Relaxed structures from a DFT study of the reaction O-ZnEt* + O3 → O-Zn(OOOEt)* (oxidant's insertion; following O-H* + ZnEt2 → O-ZnEt* + C2H6; the grafted Zn is bonded to one O and one OH of the surface) on hydroxylated wurtzite ZnO(0001), with 5.6 bridging OH per nm²

They can include metastable forms and reference structures, such as a clean host or a free molecule. Learned potentials proposed many of the starting structures, and made any amorphous part.

A slab (C2H16O57Zn49), relaxed in r2SCAN+rVV10 with the first 54 atoms held:
124
Lattice="11.174 0 0 -5.587 9.677 0 0 0 27.5" pbc="T T F"
H 0.863 1.576 6
H 6.45 1.576 6
H 0.863 4.802 6
H 6.45 4.802 6
H 0.863 8.027 6
H 6.45 8.027 6
O 0.86 1.577 6.964
O 6.447 1.577 6.964
O 3.672 3.197 6.997
O 9.259 3.197 6.997
O 0.86 4.803 6.964
O 6.447 4.803 6.964
O -1.915 6.423 6.997
O 3.672 6.423 6.997
O 0.86 8.028 6.964
O 6.447 8.029 6.964
O -1.915 9.648 6.997
O 3.672 9.648 6.997
Zn 4.475 1.585 7.592
Zn 10.062 1.585 7.592
Zn 1.898 3.19 7.626
Zn 7.486 3.19 7.626
Zn -1.112 4.81 7.592
Zn 4.475 4.81 7.592
Zn -3.688 6.416 7.626
Zn 1.898 6.416 7.626
Zn -1.112 8.036 7.592
Zn 4.475 8.036 7.592
Zn -3.688 9.642 7.626
Zn 1.898 9.642 7.626
O 4.606 1.587 9.586
O 10.193 1.587 9.586
O 1.752 3.179 9.559
O 7.339 3.179 9.559
O -0.981 4.812 9.586
O 4.606 4.812 9.586
O 1.752 6.405 9.559
O 7.339 6.405 9.559
O -0.981 8.038 9.586
O 4.606 8.038 9.586
O -3.836 9.63 9.559
O 1.752 9.63 9.559
Zn 3.638 3.2 10.166
Zn 9.225 3.2 10.166
Zn -1.949 6.425 10.166
Zn 3.638 6.425 10.166
Zn -1.949 9.651 10.166
Zn 3.638 9.651 10.166
Zn 0.864 1.565 10.272
Zn 6.451 1.565 10.272
Zn 0.864 4.791 10.272
Zn 6.451 4.79 10.272
Zn 0.864 8.016 10.272
Zn 6.451 8.016 10.272
O 9.135 3.2 12.105
O -1.961 6.411 12.12
O 3.634 6.453 12.132
O -2.009 9.641 12.126
O 3.592 9.657 12.131
O 6.431 1.548 12.227
O 3.568 3.186 12.151
O 0.914 4.806 12.237
O 6.443 4.784 12.213
O 0.889 8.048 12.214
O 6.484 8.009 12.239
O 0.889 1.569 12.252
Zn 4.533 1.567 12.744
Zn 10.127 1.608 12.671
Zn -1.018 4.776 12.658
Zn 4.539 4.804 12.703
Zn -1.018 8.047 12.69
Zn 4.573 8.074 12.734
Zn 7.328 3.163 12.923
Zn 7.398 6.367 12.887
Zn 1.815 6.456 12.896
Zn 1.771 3.185 12.983
Zn -3.79 9.62 12.956
Zn 1.79 9.645 12.977
O 10.103 1.726 14.584
O -1 4.701 14.576
O 4.481 4.823 14.636
O -1.039 8.035 14.61
O 4.426 1.54 14.675
O 4.623 8.171 14.684
O 7.255 3.144 14.895
O 7.478 6.28 14.87
O 1.903 6.529 14.876
O -3.811 9.569 14.993
O 1.829 9.662 14.955
O 1.718 3.196 15.075
Zn -1.768 6.371 15.239
Zn 9.151 3.244 15.327
Zn 3.79 6.516 15.304
Zn 9.31 0.099 15.387
Zn 0.674 1.494 15.449
Zn 3.687 3.197 15.368
Zn 0.786 4.953 15.408
Zn 6.429 7.859 15.42
Zn -1.88 9.564 15.472
Zn 6.216 1.533 15.577
Zn 6.248 4.757 15.565
Zn 0.693 8.01 15.623
O -0.153 6.237 16.615
O 5.418 6.463 16.64
O 5.252 3.2 16.73
O -0.201 9.598 16.706
O 10.635 0.576 16.863
O -1.873 3.697 17.316
H 10.288 1.234 17.476
H 5.388 6.54 17.598
O -2.761 8.292 17.638
H -0.364 9.447 17.643
H 5.102 3.206 17.68
H -4.653 9.005 17.723
H 2.461 1.278 17.798
H 8.533 3.388 17.806
Zn -1.328 5.483 17.831
C -3.773 8.982 18.372
C 2.227 0.721 18.712
O -1.742 7.874 18.658
O -2.112 6.605 19.128
H 1.411 1.24 19.221
H -4.008 8.389 19.26
H 3.105 0.732 19.36
